Relaxed structures from a DFT study of these cases:
- isopropoxodimethylaluminium adsorbed on a full inhibitor layer of aniline (bound by aniline + OH* → C6H6N* + H2O; 4.5 per nm²) on amorphous Al2O3 with 7.2 OH per nm²
- the reaction O-H* + AlMe2(OiPr) → O-AlMe(OiPr)* + CH4 (AlMe2(OiPr) = isopropoxodimethylaluminium) at a full inhibitor layer of aniline (bound by aniline + OH* → C6H6N* + H2O; 4.5 per nm²) on amorphous Al2O3 with 7.2 OH per nm²
- the reaction [C6H6N]* + AlMe2(OiPr) → Me* + [C6H6N]AlMe(OiPr) (AlMe2(OiPr) = isopropoxodimethylaluminium) at a full inhibitor layer of aniline (bound by aniline + OH* → C6H6N* + H2O; 4.5 per nm²) on amorphous Al2O3 with 7.2 OH per nm²
- the reaction O-H* + AlMe2(OiPr) → O-AlMe2* + iPrOH (AlMe2(OiPr) = isopropoxodimethylaluminium) at a full inhibitor layer of aniline (bound by aniline + OH* → C6H6N* + H2O; 4.5 per nm²) on amorphous Al2O3 with 7.2 OH per nm²
- isopropoxodimethylaluminium adsorbed on a full inhibitor layer of aniline (bound by aniline + OH* → C6H6N* + H2O; 4.5 per nm²), less one molecule per cell, on amorphous Al2O3 with 7.2 OH per nm²
- the reaction O-H* + AlMe2(OiPr) → O-AlMe(OiPr)* + CH4 (AlMe2(OiPr) = isopropoxodimethylaluminium) at a full inhibitor layer of aniline (bound by aniline + OH* → C6H6N* + H2O; 4.5 per nm²), less one molecule per cell, on amorphous Al2O3 with 7.2 OH per nm²
- the reaction O-H* + AlMe2(OiPr) → O-AlMe2* + iPrOH (AlMe2(OiPr) = isopropoxodimethylaluminium) at a full inhibitor layer of aniline (bound by aniline + OH* → C6H6N* + H2O; 4.5 per nm²), less one molecule per cell, on amorphous Al2O3 with 7.2 OH per nm²
- the reaction [C6H5N]H* + AlMe2(OiPr) → [C6H5N]AlMe(OiPr)* + CH4 (AlMe2(OiPr) = isopropoxodimethylaluminium) at a full inhibitor layer of aniline (bound by aniline + OH* → C6H6N* + H2O; 4.5 per nm²), less one molecule per cell, on amorphous Al2O3 with 7.2 OH per nm²

They can include metastable forms and reference structures, such as a clean host or a free molecule. Learned potentials proposed many of the starting structures, and made any amorphous part.

A slab (Al37C35H52N5O57), relaxed in r2SCAN+rVV10 with the first 52 atoms held:
186
Lattice="10.3634 0 0 -0.0736 10.699 0 0 0 32.5" pbc="T T F"
H 0.559 4.656 6
H 9.607 0.713 6.199
H 5.632 10.403 6.731
O 0.467 5.129 6.829
O 9.748 10.666 6.761
H 9.216 6.821 7.071
O 5.081 10.394 7.52
H 5.85 3.325 7.611
H 1.074 0.032 7.696
O 8.667 6.339 7.703
O 9.895 2.857 7.856
O 7.309 9.059 7.923
O 7.394 1.112 8.008
O 5.21 2.731 8.013
O 2.407 3.369 8.13
Al 9.449 4.684 8.081
Al 1.776 5.05 8.104
O 2.843 6.349 8.106
Al 8.641 10.293 8.097
O 1.708 0.529 8.281
Al 1.059 2.227 8.485
Al 5.694 1.061 8.626
O 7.882 4.029 8.639
O 9.609 8.793 8.656
Al 8.473 2.212 8.85
Al 5.698 9.097 8.78
Al 8.071 7.672 8.858
O 3.776 9.044 9.201
Al 3.864 3.176 9.336
O 0.419 4.942 9.326
O 9.387 0.712 9.424
Al 3.141 7.388 9.432
O 4.031 1.361 9.509
O 6.329 7.542 9.528
Al 2.936 10.63 9.5
O 5.972 10.427 9.972
Al 6.879 4.149 10.114
O 0.801 2.328 10.245
O 5.134 4.168 10.174
Al 10.305 8.272 10.16
O 1.593 7.613 10.329
O 9.011 7.104 10.36
O 7.605 2.534 10.503
O 2.728 4.054 10.619
Al 0.226 0.58 10.739
O 4.096 6.629 10.674
Al 0.954 4.024 10.781
O 1.936 10.629 10.955
O 7.274 5.504 11.122
Al 5.875 6.843 11.183
O 9.971 9.604 11.252
Al 4.009 4.947 11.604
Al 5.867 10.11 11.639
Al 8.896 5.933 11.712
O 10.071 4.553 11.956
Al 7.997 1.804 12.089
Al 1.991 7.285 12.082
O 9.72 1.313 12.206
O 6.366 8.458 12.217
O 4.38 10.554 12.508
O 6.872 0.528 12.594
O 2.491 5.663 12.566
O 5.244 5.955 12.614
O 0.284 7.426 12.664
Al 2.541 10.396 12.684
O 4.47 3.583 12.785
Al 10.095 9.124 12.903
O 7.571 3.112 13.148
O 2.742 8.545 13.069
O 2.314 1.42 13.328
O 8.634 5.925 13.517
O 0.871 10.241 13.532
Al 0.357 1.223 13.725
Al 3.511 2.539 13.811
Al 5.989 3.376 13.75
Al 9.736 4.347 13.825
Al 7.092 8.553 13.904
Al 5.403 0.235 14.029
O 8.84 8.577 13.978
Al 2.281 5.408 14.296
Al 5.16 6.177 14.31
O 0.265 2.891 14.358
O 5.088 1.919 14.495
O 0.581 5.518 14.54
Al 9.965 7.035 14.477
H 1.65 3.362 14.842
O 2.612 3.734 14.796
O 6.508 7.17 14.793
O 6.028 4.727 14.912
O 3.517 6.58 14.866
Al 2.876 8.337 14.95
O 3.991 9.91 14.919
O 6.671 10.037 14.854
O 9.39 0.891 14.967
Al 7.651 5.601 15.094
O 1.022 8.045 15.165
O 8.659 4.127 15.308
Al 8.1 0.056 15.825
Al 9.316 2.546 15.815
H 4.09 9.919 15.89
H 2.03 1.509 16.059
H 6.779 2.147 16.064
N 8.869 6.718 16.088
H 0.943 8.113 16.128
H 8.476 7.635 16.325
N 7.548 1.738 16.59
N 2.963 8.581 16.85
H 1.045 6.245 17.026
H 4.646 6.483 17.013
N 8.748 9.602 17.033
C 2.069 1.458 17.143
H 9.76 9.671 17.075
H 4.051 0.641 17.16
H 2.475 9.422 17.155
N 10.308 2.646 17.341
C 9.282 6.14 17.349
H 5.408 3.014 17.578
H 6.176 9.287 17.606
C 0.25 5.982 17.711
C 3.199 0.939 17.764
C 1.015 2.004 17.906
C 4.159 6.745 17.942
C 7.232 1.942 17.973
H 7.24 5.892 17.978
C 3.268 7.831 17.975
H 9.798 3.143 18.065
C 8.285 5.743 18.243
C 6.077 2.63 18.344
C 8.228 9.203 18.264
C 6.844 9.104 18.446
H 8.971 0.918 18.708
C 8.072 1.451 18.974
H 5.189 5.232 19.032
C 0.582 5.455 18.955
C 3.294 0.841 19.146
C 4.471 6.04 19.093
H 1.626 5.334 19.216
C 2.71 8.161 19.227
H 10.143 8.974 19.217
C 1.132 1.897 19.31
H 2.033 9.007 19.288
C 9.067 8.92 19.35
C 8.611 5.215 19.482
H 4.18 0.424 19.608
C 5.752 2.789 19.688
C 6.319 8.781 19.688
C 9.948 5.076 19.844
H 5.245 8.725 19.809
C 2.234 1.315 19.912
H 0.335 2.3 19.925
H 4.824 3.283 19.954
H 7.82 4.912 20.158
C 7.741 1.613 20.31
C 3.911 6.377 20.32
C 3.028 7.452 20.373
C 8.535 8.579 20.583
C 6.579 2.281 20.68
H 10.212 4.662 20.81
C 7.156 8.518 20.766
H 2.259 1.256 20.994
H 8.382 1.162 21.06
H 4.178 5.829 21.215
H 2.577 7.745 21.315
H 2.172 4.052 21.365
H 9.204 8.36 21.408
H 6.314 2.39 21.725
H 6.738 8.259 21.731
H 3.734 2.434 22.404
C 2.109 3.855 22.446
H 8.314 4.377 22.513
H 10.12 0.005 22.564
O 1.157 2.833 22.643
H 4.244 4.097 22.739
H 0.758 5.522 22.781
C 3.464 3.355 22.923
H 2.465 5.913 23.016
Al 9.932 2.487 23.111
C 1.708 5.139 23.157
H 8.546 0.311 23.306
C 9.604 0.583 23.335
C 8.626 3.897 23.447
H 7.721 3.509 23.922
H 3.43 3.149 23.996
H 9.023 4.69 24.085
H 1.607 4.954 24.23
H 9.998 0.239 24.298

A slab (Al37C35H52N5O57), relaxed in r2SCAN+rVV10 with the first 52 atoms held:
186
Lattice="10.3634 0 0 -0.0736 10.699 0 0 0 32.5" pbc="T T F"
H 0.559 4.656 6
H 9.607 0.713 6.199
H 5.632 10.403 6.731
O 0.467 5.129 6.829
O 9.748 10.666 6.761
H 9.216 6.821 7.071
O 5.081 10.394 7.52
H 5.85 3.325 7.611
H 1.074 0.032 7.696
O 8.667 6.339 7.703
O 9.895 2.857 7.856
O 7.309 9.059 7.923
O 7.394 1.112 8.008
O 5.21 2.731 8.013
O 2.407 3.369 8.13
Al 9.449 4.684 8.081
Al 1.776 5.05 8.104
O 2.843 6.349 8.106
Al 8.641 10.293 8.097
O 1.708 0.529 8.281
Al 1.059 2.227 8.485
Al 5.694 1.061 8.626
O 7.882 4.029 8.639
O 9.609 8.793 8.656
Al 8.473 2.212 8.85
Al 5.698 9.097 8.78
Al 8.071 7.672 8.858
O 3.776 9.044 9.201
Al 3.864 3.176 9.336
O 0.419 4.942 9.326
O 9.387 0.712 9.424
Al 3.141 7.388 9.432
O 4.031 1.361 9.509
O 6.329 7.542 9.528
Al 2.936 10.63 9.5
O 5.972 10.427 9.972
Al 6.879 4.149 10.114
O 0.801 2.328 10.245
O 5.134 4.168 10.174
Al 10.305 8.272 10.16
O 1.593 7.613 10.329
O 9.011 7.104 10.36
O 7.605 2.534 10.503
O 2.728 4.054 10.619
Al 0.226 0.58 10.739
O 4.096 6.629 10.674
Al 0.954 4.024 10.781
O 1.936 10.629 10.955
O 7.274 5.504 11.122
Al 5.875 6.843 11.183
O 9.971 9.604 11.252
Al 4.009 4.947 11.604
Al 5.866 10.112 11.639
Al 8.894 5.934 11.71
O 10.07 4.554 11.952
Al 7.997 1.807 12.089
Al 1.993 7.284 12.082
O 9.719 1.312 12.206
O 6.367 8.462 12.218
O 4.38 10.563 12.509
O 6.871 0.531 12.593
O 2.493 5.662 12.568
O 5.243 5.957 12.614
O 0.284 7.427 12.661
Al 2.543 10.399 12.681
O 4.468 3.586 12.793
Al 10.098 9.125 12.903
O 7.57 3.113 13.148
O 2.742 8.548 13.068
O 2.318 1.419 13.336
O 8.633 5.926 13.515
O 0.874 10.243 13.529
Al 0.362 1.226 13.72
Al 3.514 2.54 13.823
Al 5.99 3.375 13.758
Al 9.734 4.35 13.82
Al 7.095 8.561 13.907
Al 5.415 0.24 14.028
O 8.842 8.579 13.974
O 0.265 2.894 14.345
Al 2.28 5.409 14.299
Al 5.161 6.183 14.31
O 5.093 1.919 14.5
O 0.58 5.519 14.539
Al 9.964 7.036 14.473
O 2.617 3.738 14.808
O 6.507 7.176 14.791
H 1.66 3.365 14.864
O 6.026 4.731 14.913
O 3.518 6.582 14.871
Al 2.877 8.339 14.949
O 4.026 9.884 14.916
O 6.688 10.052 14.857
O 9.41 0.893 14.978
Al 7.649 5.6 15.092
O 1.025 8.043 15.161
O 8.658 4.126 15.304
Al 8.117 0.062 15.836
Al 9.339 2.556 15.811
H 4.146 9.869 15.885
H 1.966 1.35 16.051
N 8.86 6.719 16.079
H 0.95 8.099 16.126
H 6.809 2.168 16.171
H 8.46 7.635 16.306
N 7.603 1.738 16.641
N 2.948 8.616 16.853
H 1.037 6.269 17.022
N 8.744 9.582 17.029
H 4.052 0.595 17.117
C 2.1 1.485 17.122
H 4.469 6.402 17.076
H 2.479 9.477 17.13
H 9.758 9.601 17.069
N 0.007 2.732 17.307
C 9.273 6.17 17.352
H 6.16 9.379 17.599
C 3.267 1.032 17.726
C 0.243 6.042 17.722
H 5.586 3.078 17.79
C 1.119 2.17 17.87
C 7.397 1.946 18.046
H 9.885 3.285 18.007
H 7.233 5.919 17.987
C 4.029 6.744 18.003
C 3.219 7.891 18.005
C 8.28 5.799 18.259
C 8.207 9.194 18.256
C 6.819 9.152 18.436
C 6.307 2.683 18.502
H 9.156 0.867 18.645
C 8.299 1.431 18.98
C 0.578 5.601 18.997
C 3.485 1.164 19.09
H 4.959 5.197 19.131
C 4.306 6.061 19.177
H 10.109 8.862 19.207
C 1.358 2.298 19.258
H 1.622 5.509 19.267
C 2.702 8.307 19.25
C 9.03 8.861 19.339
H 2.088 9.203 19.288
H 4.398 0.801 19.541
C 8.611 5.358 19.53
C 6.277 8.823 19.669
C 2.512 1.813 19.844
H 5.202 8.808 19.788
H 0.619 2.817 19.857
C 6.111 2.877 19.866
C 9.947 5.273 19.908
H 5.237 3.419 20.206
H 7.826 5.094 20.227
C 8.097 1.625 20.336
C 3.785 6.478 20.397
C 2.979 7.613 20.418
C 8.482 8.506 20.559
C 7.102 8.494 20.738
C 7.004 2.353 20.791
H 2.687 1.98 20.904
H 10.211 4.946 20.907
H 8.797 1.186 21.037
H 4.008 5.939 21.31
H 2.556 7.965 21.352
H 9.141 8.233 21.374
H 0.719 10.089 21.447
H 6.672 8.213 21.692
H 3.488 10.32 21.719
H 6.849 2.505 21.852
H 4.592 1.837 22.165
H 9.792 3.002 22.318
H 5.144 10.172 22.307
C 0.597 10.263 22.522
C 4.134 10.483 22.585
H 9.9 10.118 22.741
C 4.2 1.244 23.005
Al 1.275 1.358 22.984
H 1.158 9.48 23.038
C 0.052 2.856 23.206
O 2.902 1.721 23.283
H 0.577 3.792 23.407
H 3.785 9.846 23.403
H 6.117 1.19 24.007
H 9.72 2.684 24.034
C 5.087 1.489 24.214
H 5.074 2.544 24.488
H 4.724 0.908 25.066

A slab (Al37C35H52N5O57), relaxed in r2SCAN+rVV10 with the first 52 atoms held:
186
Lattice="10.3634 0 0 -0.0736 10.699 0 0 0 32.5" pbc="T T F"
H 0.559 4.656 6
H 9.607 0.713 6.199
H 5.632 10.403 6.731
O 0.467 5.129 6.829
O 9.748 10.666 6.761
H 9.216 6.821 7.071
O 5.081 10.394 7.52
H 5.85 3.325 7.611
H 1.074 0.032 7.696
O 8.667 6.339 7.703
O 9.895 2.857 7.856
O 7.309 9.059 7.923
O 7.394 1.112 8.008
O 5.21 2.731 8.013
O 2.407 3.369 8.13
Al 9.449 4.684 8.081
Al 1.776 5.05 8.104
O 2.843 6.349 8.106
Al 8.641 10.293 8.097
O 1.708 0.529 8.281
Al 1.059 2.227 8.485
Al 5.694 1.061 8.626
O 7.882 4.029 8.639
O 9.609 8.793 8.656
Al 8.473 2.212 8.85
Al 5.698 9.097 8.78
Al 8.071 7.672 8.858
O 3.776 9.044 9.201
Al 3.864 3.176 9.336
O 0.419 4.942 9.326
O 9.387 0.712 9.424
Al 3.141 7.388 9.432
O 4.031 1.361 9.509
O 6.329 7.542 9.528
Al 2.936 10.63 9.5
O 5.972 10.427 9.972
Al 6.879 4.149 10.114
O 0.801 2.328 10.245
O 5.134 4.168 10.174
Al 10.305 8.272 10.16
O 1.593 7.613 10.329
O 9.011 7.104 10.36
O 7.605 2.534 10.503
O 2.728 4.054 10.619
Al 0.226 0.58 10.739
O 4.096 6.629 10.674
Al 0.954 4.024 10.781
O 1.936 10.629 10.955
O 7.274 5.504 11.122
Al 5.875 6.843 11.183
O 9.971 9.604 11.252
Al 4.009 4.947 11.604
Al 5.858 10.106 11.63
Al 8.896 5.943 11.708
O 10.077 4.577 11.949
Al 8.007 1.812 12.092
Al 2.006 7.278 12.088
O 9.718 1.287 12.226
O 6.382 8.469 12.211
O 4.384 10.585 12.5
O 6.872 0.529 12.577
O 2.499 5.652 12.589
O 5.239 5.964 12.617
O 0.299 7.423 12.666
Al 2.554 10.42 12.658
O 4.46 3.58 12.778
Al 10.133 9.128 12.906
O 2.753 8.559 13.056
O 7.568 3.099 13.172
O 2.316 1.458 13.285
O 8.653 5.95 13.517
O 0.905 10.256 13.522
Al 0.417 1.252 13.731
Al 5.975 3.388 13.743
Al 3.497 2.565 13.85
Al 9.756 4.385 13.814
Al 7.118 8.578 13.896
Al 5.495 0.255 13.986
O 8.87 8.592 13.982
O 0.188 2.907 14.29
Al 2.304 5.368 14.322
Al 5.152 6.193 14.318
O 5.107 1.913 14.478
Al 9.993 7.048 14.492
O 0.606 5.531 14.59
O 6.505 7.197 14.772
O 6.793 10.096 14.839
O 2.796 3.797 14.93
O 6.045 4.747 14.899
O 3.516 6.592 14.901
Al 2.902 8.338 14.938
O 4.288 9.673 14.856
O 9.588 0.875 15.137
Al 7.651 5.636 15.076
O 1.036 8.061 15.144
O 8.694 4.194 15.33
Al 8.178 0.093 15.845
H 3.335 0.811 15.777
Al 9.412 2.62 15.788
H 4.566 9.598 15.785
H 6.976 2.277 15.962
H 0.884 8.442 16.018
H 1.621 0.555 16.095
N 8.819 6.794 16.081
H 8.46 7.752 16.187
C 2.495 1.149 16.378
N 7.676 1.822 16.55
Al 2.311 3.086 16.546
N 2.933 8.809 16.8
H 2.895 9.819 16.873
N 0.405 3.248 17.099
H 0.155 4.243 17.099
H 6.326 8.24 17.237
N 8.582 9.678 17.206
H 5.424 0.578 17.286
H 2.751 0.89 17.411
H 4.565 3.134 17.444
H 2.889 6.237 17.509
C 9.031 6.438 17.462
H 9.525 9.897 17.512
H 7.334 5.095 17.561
H 0.351 7.738 17.744
C 3.694 3.711 17.782
H 4.014 4.751 17.771
C 7.103 1.783 17.881
H 0.511 0.753 18.114
C 5.925 1.073 18.113
C 8.101 5.631 18.12
C 2.811 8.298 18.072
C 9.98 7.108 18.225
C 6.645 8.585 18.218
C 2.846 6.924 18.343
C 7.813 9.343 18.338
C 0.523 2.865 18.486
H 8.616 2.993 18.78
H 3.536 3.414 18.822
C 0.596 1.528 18.865
C 7.724 2.412 18.947
H 2.587 10.228 18.999
H 0.578 4.891 19.169
H 5.044 7.614 19.243
C 2.672 9.163 19.178
C 5.922 8.233 19.35
C 5.398 0.982 19.392
C 0.621 3.851 19.463
C 8.065 5.576 19.506
H 4.506 0.392 19.561
C 2.863 6.453 19.648
C 9.937 7.066 19.613
C 8.216 9.74 19.618
H 9.105 10.35 19.718
H 2.927 5.386 19.817
H 7.297 4.988 19.99
C 0.775 1.19 20.202
C 7.204 2.311 20.231
H 0.292 7.642 20.179
C 8.966 6.315 20.258
H 0.836 0.145 20.481
C 6.04 1.594 20.461
C 2.692 8.689 20.478
C 6.327 8.638 20.614
C 2.81 7.326 20.731
C 7.482 9.399 20.739
C 0.772 3.511 20.797
H 5.039 4.454 20.783
H 7.723 2.797 21.05
C 0.859 2.175 21.178
H 8.901 6.316 21.339
H 2.63 9.393 21.302
H 5.641 1.506 21.464
H 0.828 4.298 21.54
H 5.744 8.365 21.485
H 3.544 2.7 21.65
H 2.839 6.955 21.747
H 7.814 9.739 21.715
C 5.137 4.764 21.827
H 5.259 5.849 21.841
H 0.999 1.91 22.218
H 6.038 4.301 22.237
H 3.033 4.841 22.237
O 3.722 2.923 22.57
C 3.925 4.339 22.639
C 4.066 4.683 24.106
H 4.205 5.757 24.236
H 4.932 4.168 24.526
H 3.18 4.374 24.661

A slab (Al37C32H44N5O56), relaxed in r2SCAN+rVV10 with the first 52 atoms held:
174
Lattice="10.3634 0 0 -0.0736 10.699 0 0 0 32.5" pbc="T T F"
H 0.559 4.656 6
H 9.607 0.713 6.199
H 5.632 10.403 6.731
O 0.467 5.129 6.829
O 9.748 10.666 6.761
H 9.216 6.821 7.071
O 5.081 10.394 7.52
H 5.85 3.325 7.611
H 1.074 0.032 7.696
O 8.667 6.339 7.703
O 9.895 2.857 7.856
O 7.309 9.059 7.923
O 7.394 1.112 8.008
O 5.21 2.731 8.013
O 2.407 3.369 8.13
Al 9.449 4.684 8.081
Al 1.776 5.05 8.104
O 2.843 6.349 8.106
Al 8.641 10.293 8.097
O 1.708 0.529 8.281
Al 1.059 2.227 8.485
Al 5.694 1.061 8.626
O 7.882 4.029 8.639
O 9.609 8.793 8.656
Al 8.473 2.212 8.85
Al 5.698 9.097 8.78
Al 8.071 7.672 8.858
O 3.776 9.044 9.201
Al 3.864 3.176 9.336
O 0.419 4.942 9.326
O 9.387 0.712 9.424
Al 3.141 7.388 9.432
O 4.031 1.361 9.509
O 6.329 7.542 9.528
Al 2.936 10.63 9.5
O 5.972 10.427 9.972
Al 6.879 4.149 10.114
O 0.801 2.328 10.245
O 5.134 4.168 10.174
Al 10.305 8.272 10.16
O 1.593 7.613 10.329
O 9.011 7.104 10.36
O 7.605 2.534 10.503
O 2.728 4.054 10.619
Al 0.226 0.58 10.739
O 4.096 6.629 10.674
Al 0.954 4.024 10.781
O 1.936 10.629 10.955
O 7.274 5.504 11.122
Al 5.875 6.843 11.183
O 9.971 9.604 11.252
Al 4.009 4.947 11.604
Al 5.871 10.101 11.626
Al 8.902 5.926 11.716
O 10.081 4.535 11.982
Al 8.008 1.801 12.086
Al 1.989 7.284 12.084
O 9.737 1.323 12.247
O 6.372 8.449 12.197
O 4.374 10.549 12.467
O 6.878 0.529 12.561
O 2.488 5.668 12.573
O 5.241 5.948 12.611
O 4.493 3.547 12.706
O 0.278 7.426 12.674
Al 2.534 10.406 12.681
Al 10.094 9.129 12.911
O 2.726 8.559 13.054
O 7.599 3.091 13.178
O 2.289 1.437 13.282
O 8.649 5.928 13.522
O 0.864 10.24 13.567
Al 5.981 3.378 13.698
Al 0.374 1.223 13.781
Al 3.491 2.565 13.772
Al 9.761 4.334 13.858
Al 7.084 8.547 13.879
Al 5.376 0.242 13.978
O 8.835 8.586 13.995
Al 2.3 5.402 14.314
Al 5.138 6.17 14.308
O 5.098 1.921 14.435
O 0.248 2.863 14.525
Al 9.972 7.033 14.489
O 0.585 5.509 14.576
O 2.752 3.79 14.762
O 6.5 7.163 14.764
O 6.627 10.032 14.783
O 6.026 4.72 14.879
O 3.521 6.625 14.86
Al 2.883 8.357 14.939
O 3.97 9.92 14.871
O 9.347 0.838 15.061
Al 7.628 5.618 15.056
O 1.027 8.04 15.169
O 8.645 4.156 15.322
Al 7.983 0.013 15.841
H 6.719 2.077 15.834
Al 9.133 2.519 15.806
H 3.994 10.029 15.841
H 2.013 0.54 16.057
H 3.558 1.387 16.11
N 8.813 6.754 16.092
H 1.004 8.072 16.136
Al 1.692 3.177 16.207
H 8.368 7.673 16.249
C 2.532 1.406 16.48
N 7.415 1.758 16.509
H 5.138 3.082 16.921
N 2.945 8.625 16.855
H 1.956 5.674 16.976
H 5.105 7.028 16.974
H 2.364 9.389 17.192
N 8.153 9.474 17.16
H 5.614 10.285 17.169
H 0.074 0.214 17.326
N 10.301 2.856 17.256
C 2.283 4.688 17.324
H 3.375 4.735 17.294
C 9.071 6.292 17.431
H 7.265 5.114 17.489
H 9.082 9.22 17.469
H 2.609 1.236 17.557
H 10.085 3.799 17.58
C 6.846 2.1 17.788
C 5.623 2.771 17.841
H 0.586 7.32 17.764
C 4.517 7.058 17.884
C 3.389 7.887 17.948
C 8.12 5.48 18.054
C 5.963 9.918 18.129
C 10.154 6.722 18.195
C 7.262 9.411 18.244
C 0.212 0.667 18.3
C 0.199 2.058 18.399
H 2.002 4.663 18.38
H 5.785 5.69 18.905
H 8.379 1.162 18.963
C 7.459 1.723 18.98
C 4.921 6.328 18.987
C 5.01 3.022 19.063
H 4.053 3.53 19.081
H 4.151 10.458 19.115
C 2.754 7.993 19.194
C 5.134 10.015 19.231
H 1.934 8.691 19.293
H 0.218 9.505 19.342
C 8.207 5.149 19.397
C 0.29 10.581 19.43
C 10.247 6.393 19.544
C 7.659 8.914 19.49
C 0.44 2.637 19.643
H 8.639 8.47 19.598
H 0.456 3.715 19.73
H 7.445 4.525 19.844
H 0.74 6.737 20.106
C 6.852 1.992 20.197
C 5.62 2.633 20.249
C 9.267 5.626 20.155
C 4.25 6.403 20.201
C 3.172 7.268 20.299
C 5.555 9.565 20.474
C 6.814 8.991 20.587
C 0.57 0.461 20.677
C 0.629 1.845 20.769
H 7.34 1.662 21.107
H 4.589 5.826 21.053
H 5.134 2.82 21.199
H 9.34 5.38 21.208
H 2.658 7.397 21.247
H 4.9 9.636 21.333
H 7.152 8.601 21.541
H 0.611 10.54 21.558
H 0.804 2.32 21.728

A slab (Al37C34H48N5O57), relaxed in r2SCAN+rVV10 with the first 52 atoms held:
181
Lattice="10.3634 0 0 -0.0736 10.699 0 0 0 32.5" pbc="T T F"
H 0.559 4.656 6
H 9.607 0.713 6.199
H 5.632 10.403 6.731
O 0.467 5.129 6.829
O 9.748 10.666 6.761
H 9.216 6.821 7.071
O 5.081 10.394 7.52
H 5.85 3.325 7.611
H 1.074 0.032 7.696
O 8.667 6.339 7.703
O 9.895 2.857 7.856
O 7.309 9.059 7.923
O 7.394 1.112 8.008
O 5.21 2.731 8.013
O 2.407 3.369 8.13
Al 9.449 4.684 8.081
Al 1.776 5.05 8.104
O 2.843 6.349 8.106
Al 8.641 10.293 8.097
O 1.708 0.529 8.281
Al 1.059 2.227 8.485
Al 5.694 1.061 8.626
O 7.882 4.029 8.639
O 9.609 8.793 8.656
Al 8.473 2.212 8.85
Al 5.698 9.097 8.78
Al 8.071 7.672 8.858
O 3.776 9.044 9.201
Al 3.864 3.176 9.336
O 0.419 4.942 9.326
O 9.387 0.712 9.424
Al 3.141 7.388 9.432
O 4.031 1.361 9.509
O 6.329 7.542 9.528
Al 2.936 10.63 9.5
O 5.972 10.427 9.972
Al 6.879 4.149 10.114
O 0.801 2.328 10.245
O 5.134 4.168 10.174
Al 10.305 8.272 10.16
O 1.593 7.613 10.329
O 9.011 7.104 10.36
O 7.605 2.534 10.503
O 2.728 4.054 10.619
Al 0.226 0.58 10.739
O 4.096 6.629 10.674
Al 0.954 4.024 10.781
O 1.936 10.629 10.955
O 7.274 5.504 11.122
Al 5.875 6.843 11.183
O 9.971 9.604 11.252
Al 4.009 4.947 11.604
Al 8.898 5.94 11.714
Al 5.913 10.125 11.662
O 10.081 4.555 11.975
Al 8.034 1.789 12.077
Al 1.966 7.274 12.088
O 9.78 1.351 12.215
O 6.354 8.426 12.204
O 7.088 0.407 12.515
O 2.485 5.665 12.576
O 5.231 5.934 12.611
O 0.24 7.413 12.64
O 4.414 10.519 12.577
O 4.481 3.518 12.735
Al 2.538 10.376 12.682
Al 10.015 9.097 12.87
O 7.563 3.074 13.15
O 2.716 8.547 13.072
O 2.291 1.363 13.335
O 8.641 5.925 13.525
O 0.772 10.201 13.595
Al 5.969 3.309 13.726
Al 0.317 1.213 13.767
Al 3.476 2.537 13.806
Al 9.748 4.39 13.834
Al 7.06 8.542 13.878
O 8.811 8.568 14.001
Al 5.192 0.105 14.218
Al 2.305 5.344 14.31
Al 5.142 6.127 14.308
O 0.345 2.924 14.371
O 5.05 1.854 14.496
Al 9.975 7.053 14.53
O 0.603 5.553 14.586
H 1.292 3.228 14.666
O 2.678 3.734 14.771
O 6.481 7.148 14.771
O 9.219 1.034 14.938
O 6.032 4.685 14.884
O 3.515 6.565 14.892
H 0.767 9.086 14.937
O 6.6 9.997 14.853
Al 2.883 8.276 14.967
Al 7.627 5.607 15.064
O 1 8.156 15.15
O 3.896 9.827 15.108
O 8.671 4.135 15.284
H 1.43 0.384 15.656
Al 7.982 0.078 15.819
H 6.555 2.037 15.974
Al 9.058 2.564 15.961
N 8.822 6.724 16.09
H 2.344 1.79 16.23
H 8.469 7.666 16.281
C 2.006 0.784 16.496
N 7.302 1.718 16.591
H 9.888 10.097 16.684
Al 3.418 10.276 16.825
H 1.502 4.052 16.941
N 8.956 9.773 16.931
H 5.27 7.358 17.015
N 2.795 8.459 16.988
H 5.398 3.488 17.218
H 1.803 8.489 17.2
H 1.305 0.937 17.307
C 9.144 6.19 17.395
H 7.357 4.989 17.46
N 9.867 2.399 17.568
H 0.607 7.249 17.648
C 6.858 2.063 17.916
C 4.72 7.258 17.947
O 4.669 10.541 17.95
C 1.452 3.78 17.989
C 8.235 5.338 18.002
H 9.293 1.767 18.11
C 5.877 3.04 18.085
C 10.243 6.613 18.128
C 3.432 7.776 18.058
H 7.072 8.454 18.292
C 8.975 9.445 18.289
C 0.433 2.929 18.427
H 3.131 4.971 18.515
H 0.481 10.436 18.659
C 2.374 4.288 18.884
C 7.931 8.74 18.888
H 8.108 0.664 18.97
H 2.547 1.195 19.04
H 6.327 6.293 18.967
C 7.415 1.488 19.056
C 5.32 6.671 19.052
C 10.047 9.849 19.098
C 4.496 0.28 19.296
C 8.383 4.956 19.323
C 2.783 7.7 19.287
H 4.91 1.273 19.373
C 5.501 3.437 19.361
H 1.805 8.152 19.383
H 4.739 4.185 19.467
C 0.011 6.256 19.463
H 2.423 10.167 19.484
C 3.023 0.413 19.627
C 0.396 2.593 19.794
H 7.661 4.299 19.773
H 0.85 6.6 20.041
H 9.977 1.931 20.149
C 9.441 5.437 20.068
H 6.185 10.05 20.092
C 2.321 3.961 20.237
C 7.973 8.438 20.24
C 7.058 1.911 20.33
C 4.658 6.576 20.269
H 4.726 9.084 20.289
C 5.124 10.093 20.298
C 3.378 7.096 20.382
C 6.093 2.891 20.495
C 10.072 9.564 20.455
H 2.908 0.692 20.676
C 1.323 3.105 20.682
H 7.15 7.887 20.679
H 3.046 4.364 20.932
C 9.034 8.85 21.039
H 9.552 5.157 21.107
H 5.147 6.11 21.117
H 0.544 9.913 21.053
H 7.52 1.434 21.187
H 2.844 7.052 21.324
H 4.993 10.507 21.303
H 5.79 3.218 21.482
H 1.265 2.833 21.731
H 9.05 8.613 22.096
